Relaxed structures: P-3m1 SrMg2As2(0001) on P63/mmc MoS2(0001)

7 cells of SrMg2As2(0001) on 13 of MoS2(0001), with [41-50] along [7-5-20]; the film is strained by −1.7% and −1.7% in the plane and +1.0% along its normal. The learned potential PET-MAD placed the film on the substrate, for up to three pairs of terminations. DFT then relaxed up to 6 Å on each side of the interface, with the rest of the substrate held and the rest of the film rigid, and the same atoms of each slab alone.

The interface (42 As, 42 Mg, 52 Mo, 104 S and 21 Sr atoms), relaxed in r2SCAN+rVV10:
261
Lattice="-3.1748 10.9977 0 -7.9369 -8.2483 0 0 0 57.6" pbc="T T F"
S -7.938 -4.581 6.515
S -4.763 -4.581 6.515
S -9.526 -1.832 6.515
S -6.351 -1.832 6.515
S -3.176 -1.832 6.515
S -7.938 0.918 6.515
S -4.763 0.918 6.515
S -1.589 0.918 6.515
S -9.526 3.667 6.515
S -6.351 3.667 6.515
S -3.176 3.667 6.515
S -4.763 6.417 6.515
S -3.176 9.166 6.515
Mo -7.939 -6.415 8.071
Mo -6.352 -3.666 8.071
Mo -7.939 -0.916 8.071
Mo -4.764 -0.916 8.071
Mo -1.59 -0.916 8.071
Mo -9.527 1.833 8.071
Mo -6.352 1.833 8.071
Mo -3.177 1.833 8.071
Mo -7.939 4.583 8.071
Mo -4.764 4.583 8.071
Mo -1.59 4.583 8.071
Mo -6.352 7.332 8.071
Mo -3.177 7.332 8.071
S -7.939 -4.581 9.626
S -4.764 -4.58 9.626
S -9.526 -1.831 9.626
S -6.352 -1.831 9.626
S -3.177 -1.831 9.626
S -7.939 0.918 9.626
S -4.764 0.918 9.626
S -1.589 0.918 9.626
S -9.526 3.668 9.626
S -6.352 3.668 9.626
S -3.177 3.668 9.626
S -4.764 6.417 9.626
S -3.177 9.167 9.626
S -7.937 -6.415 12.676
S -6.349 -3.666 12.676
S -7.937 -0.917 12.676
S -4.762 -0.917 12.676
S -1.587 -0.917 12.676
S -9.524 1.833 12.676
S -6.349 1.833 12.676
S -3.175 1.833 12.676
S -7.937 4.582 12.676
S -4.762 4.582 12.676
S -1.587 4.582 12.676
S -6.349 7.332 12.676
S -3.175 7.332 12.676
Mo -7.937 -4.582 14.232
Mo -4.762 -4.582 14.232
Mo -9.524 -1.833 14.232
Mo -6.35 -1.833 14.232
Mo -3.175 -1.833 14.232
Mo -7.937 0.916 14.232
Mo -4.762 0.916 14.232
Mo -1.587 0.916 14.232
Mo -9.524 3.666 14.232
Mo -6.35 3.666 14.232
Mo -3.175 3.666 14.232
Mo -4.762 6.415 14.232
Mo -3.175 9.165 14.232
S -7.937 -6.415 15.787
S -6.349 -3.666 15.787
S -7.937 -0.917 15.787
S -4.762 -0.917 15.787
S -1.587 -0.917 15.787
S -9.524 1.833 15.787
S -6.349 1.833 15.787
S -3.175 1.833 15.787
S -7.937 4.582 15.787
S -4.762 4.582 15.787
S -1.587 4.582 15.787
S -6.349 7.332 15.787
S -3.175 7.332 15.787
S -7.937 -4.582 18.877
S -4.762 -4.582 18.877
S -9.524 -1.833 18.877
S -6.35 -1.833 18.877
S -3.175 -1.833 18.877
S -7.937 0.916 18.877
S -4.762 0.916 18.877
S -1.587 0.916 18.877
S -9.524 3.666 18.877
S -6.35 3.666 18.877
S -3.175 3.666 18.877
S -4.762 6.415 18.877
S -3.175 9.165 18.877
Mo -7.937 -6.415 20.433
Mo -6.349 -3.666 20.433
Mo -7.937 -0.917 20.433
Mo -4.762 -0.917 20.433
Mo -1.587 -0.917 20.433
Mo -9.524 1.833 20.433
Mo -6.349 1.833 20.433
Mo -3.175 1.833 20.433
Mo -7.937 4.582 20.433
Mo -4.762 4.582 20.433
Mo -1.587 4.582 20.433
Mo -6.349 7.332 20.433
Mo -3.175 7.332 20.433
S -7.937 -4.582 21.988
S -4.762 -4.582 21.988
S -9.524 -1.833 21.988
S -6.35 -1.833 21.988
S -3.175 -1.833 21.988
S -7.937 0.916 21.988
S -4.762 0.916 21.988
S -1.587 0.916 21.988
S -9.524 3.666 21.988
S -6.35 3.666 21.988
S -3.175 3.666 21.988
S -4.762 6.415 21.988
S -3.175 9.165 21.988
S -6.335 -3.673 25.033
S -7.911 -0.909 24.997
S -9.52 1.844 25.04
S -4.77 4.581 25.036
S -1.59 4.563 24.995
S -3.186 7.351 25.002
S -7.942 -6.435 25.062
S -4.738 -0.909 25.085
S -1.597 -0.905 25.09
S -6.325 1.836 25.062
S -3.173 1.815 25.084
S -7.933 4.583 25.061
S -6.356 7.35 25.066
Mo -9.519 -1.832 26.518
Mo -7.939 -4.576 26.572
Mo -4.764 -4.585 26.614
Mo -6.358 -1.841 26.586
Mo -7.934 0.91 26.577
Mo -4.766 0.919 26.65
Mo -9.515 3.665 26.615
Mo -6.345 3.672 26.615
Mo -3.172 3.682 26.586
Mo -4.75 6.418 26.58
Mo -3.156 9.159 26.596
Mo -3.169 -1.84 26.655
Mo -1.579 0.925 26.653
S -7.96 -0.931 28.111
S -1.581 4.615 28.108
S -3.14 7.312 28.117
S -7.911 -6.382 28.181
S -6.369 -3.67 28.154
S -4.791 -0.936 28.192
S -1.551 -0.929 28.195
S -9.502 1.819 28.161
S -6.38 1.838 28.181
S -3.176 1.873 28.191
S -7.932 4.583 28.187
S -4.75 4.602 28.158
S -6.332 7.297 28.184
Mg -7.085 -5.354 30.81
Mg -5.238 -1.392 30.837
Mg -0.981 -1.007 30.84
Mg -7.745 2.125 30.807
Mg -3.444 2.488 30.834
Mg -5.954 6.072 30.808
Mg -9.577 -1.8 30.855
As -5.045 -3.896 31.564
As -7.525 -0.356 31.566
As -3.223 0.031 31.631
As -10.024 3.167 31.565
As -5.716 3.572 31.553
As -1.409 3.95 31.567
As -3.915 7.499 31.575
Sr -7.302 -2.852 33.546
Sr -9.798 0.691 33.548
Sr -7.985 4.613 33.537
Sr -3.683 5.004 33.545
Sr -3.002 -2.462 33.56
Sr -5.495 1.087 33.556
Sr -1.175 1.471 33.559
As -7.077 -5.336 35.521
As -9.573 -1.802 35.515
As -5.267 -1.409 35.522
As -7.76 2.128 35.522
As -3.45 2.52 35.522
As -5.946 6.051 35.522
As -4.13 9.981 35.523
Mg -5.038 -3.896 36.336
Mg -7.533 -0.361 36.336
Mg -3.224 0.032 36.336
Mg -10.027 3.174 36.336
Mg -5.719 3.567 36.336
Mg -1.41 3.96 36.336
Mg -3.905 7.495 36.336
Mg -7.08 -5.336 38.239
Mg -9.574 -1.801 38.239
Mg -5.266 -1.408 38.239
Mg -7.76 2.127 38.239
Mg -3.451 2.52 38.239
Mg -5.946 6.055 38.239
Mg -4.132 9.982 38.239
As -5.039 -3.896 39.057
As -7.533 -0.361 39.057
As -3.224 0.032 39.057
As -10.027 3.174 39.057
As -5.719 3.567 39.057
As -1.41 3.96 39.057
As -3.905 7.495 39.057
Sr -7.306 -2.848 41.019
Sr -2.998 -2.455 41.019
Sr -9.801 0.687 41.019
Sr -5.492 1.08 41.019
Sr -1.183 1.473 41.019
Sr -7.987 4.615 41.019
Sr -3.678 5.008 41.019
As -7.079 -5.336 42.981
As -9.574 -1.801 42.981
As -5.265 -1.408 42.981
As -7.76 2.127 42.981
As -3.451 2.52 42.981
As -5.946 6.055 42.981
As -4.131 9.983 42.981
Mg -5.038 -3.896 43.8
Mg -7.533 -0.361 43.8
Mg -3.224 0.032 43.8
Mg -10.027 3.174 43.8
Mg -5.719 3.567 43.8
Mg -1.41 3.96 43.8
Mg -3.905 7.495 43.8
Mg -7.08 -5.336 45.702
Mg -9.574 -1.801 45.702
Mg -5.266 -1.408 45.702
Mg -7.76 2.127 45.702
Mg -3.451 2.52 45.702
Mg -5.946 6.055 45.702
Mg -4.132 9.982 45.702
As -5.039 -3.896 46.521
As -7.533 -0.361 46.521
As -3.224 0.032 46.521
As -10.027 3.174 46.521
As -5.719 3.567 46.521
As -1.41 3.96 46.521
As -3.905 7.495 46.521
Sr -7.309 -2.845 48.463
Sr -3.001 -2.453 48.463
Sr -9.803 0.69 48.463
Sr -5.495 1.082 48.463
Sr -1.186 1.475 48.463
Sr -7.989 4.617 48.463
Sr -3.681 5.01 48.463
As -7.082 -5.338 50.489
As -9.577 -1.803 50.489
As -5.268 -1.41 50.489
As -7.762 2.125 50.489
As -3.454 2.518 50.489
As -5.948 6.053 50.489
As -4.134 9.981 50.489
Mg -5.043 -3.898 51.118
Mg -7.537 -0.363 51.118
Mg -3.229 0.03 51.118
Mg -10.032 3.172 51.118
Mg -5.723 3.565 51.118
Mg -1.414 3.957 51.118
Mg -3.909 7.492 51.118

The strained slab of P-3m1 SrMg2As2(0001) alone (42 As, 42 Mg and 21 Sr atoms), relaxed in r2SCAN+rVV10:
105
Lattice="-3.1748 10.9977 0 -7.9369 -8.2483 0 0 0 33.6" pbc="T T F"
Mg -7.082 -5.336 6.7
Mg -9.575 -1.802 6.7
Mg -5.268 -1.408 6.701
Mg -7.761 2.126 6.7
Mg -3.453 2.52 6.702
Mg -5.947 6.054 6.7
Mg -4.133 9.982 6.701
As -5.039 -3.897 7.333
As -7.534 -0.362 7.334
As -3.225 0.031 7.337
As -10.028 3.173 7.333
As -5.72 3.566 7.334
As -1.411 3.958 7.334
As -3.905 7.493 7.335
Sr -7.305 -2.852 9.356
Sr -2.997 -2.457 9.357
Sr -9.799 0.684 9.355
Sr -5.492 1.077 9.357
Sr -1.182 1.47 9.357
Sr -7.985 4.612 9.354
Sr -3.677 5.006 9.357
As -7.077 -5.34 11.296
As -9.571 -1.805 11.296
As -5.263 -1.413 11.296
As -7.757 2.122 11.296
As -3.448 2.515 11.297
As -5.943 6.051 11.296
As -4.128 9.978 11.296
Mg -5.035 -3.9 12.118
Mg -7.53 -0.365 12.118
Mg -3.221 0.028 12.118
Mg -10.024 3.17 12.118
Mg -5.716 3.563 12.118
Mg -1.407 3.956 12.118
Mg -3.901 7.491 12.118
Mg -7.077 -5.34 14.02
Mg -9.571 -1.805 14.02
Mg -5.262 -1.412 14.02
Mg -7.757 2.123 14.02
Mg -3.448 2.516 14.02
Mg -5.943 6.051 14.02
Mg -4.129 9.979 14.02
As -5.035 -3.899 14.839
As -7.53 -0.364 14.839
As -3.221 0.028 14.839
As -10.024 3.171 14.839
As -5.716 3.563 14.839
As -1.407 3.956 14.839
As -3.902 7.491 14.839
Sr -7.303 -2.852 16.801
Sr -2.995 -2.459 16.801
Sr -9.798 0.683 16.801
Sr -5.489 1.076 16.801
Sr -1.18 1.469 16.801
Sr -7.984 4.611 16.801
Sr -3.675 5.004 16.801
As -7.076 -5.339 18.763
As -9.571 -1.804 18.763
As -5.262 -1.412 18.763
As -7.757 2.123 18.763
As -3.448 2.516 18.763
As -5.942 6.051 18.763
As -4.128 9.979 18.763
Mg -5.035 -3.9 19.582
Mg -7.53 -0.365 19.582
Mg -3.221 0.028 19.582
Mg -10.024 3.17 19.582
Mg -5.716 3.563 19.582
Mg -1.407 3.956 19.582
Mg -3.901 7.491 19.582
Mg -7.077 -5.34 21.484
Mg -9.571 -1.805 21.484
Mg -5.262 -1.412 21.484
Mg -7.757 2.123 21.484
Mg -3.448 2.516 21.484
Mg -5.943 6.051 21.484
Mg -4.129 9.979 21.484
As -5.035 -3.899 22.303
As -7.53 -0.364 22.303
As -3.221 0.028 22.303
As -10.024 3.171 22.303
As -5.716 3.563 22.303
As -1.407 3.956 22.303
As -3.902 7.491 22.303
Sr -7.306 -2.849 24.245
Sr -2.997 -2.457 24.245
Sr -9.8 0.686 24.245
Sr -5.492 1.078 24.245
Sr -1.183 1.471 24.245
Sr -7.986 4.613 24.245
Sr -3.678 5.006 24.245
As -7.079 -5.341 26.271
As -9.574 -1.806 26.271
As -5.265 -1.414 26.271
As -7.759 2.121 26.271
As -3.451 2.514 26.271
As -5.945 6.049 26.271
As -4.131 9.977 26.271
Mg -5.04 -3.902 26.9
Mg -7.534 -0.367 26.9
Mg -3.226 0.026 26.9
Mg -10.029 3.168 26.9
Mg -5.72 3.561 26.9
Mg -1.411 3.954 26.9
Mg -3.906 7.489 26.9
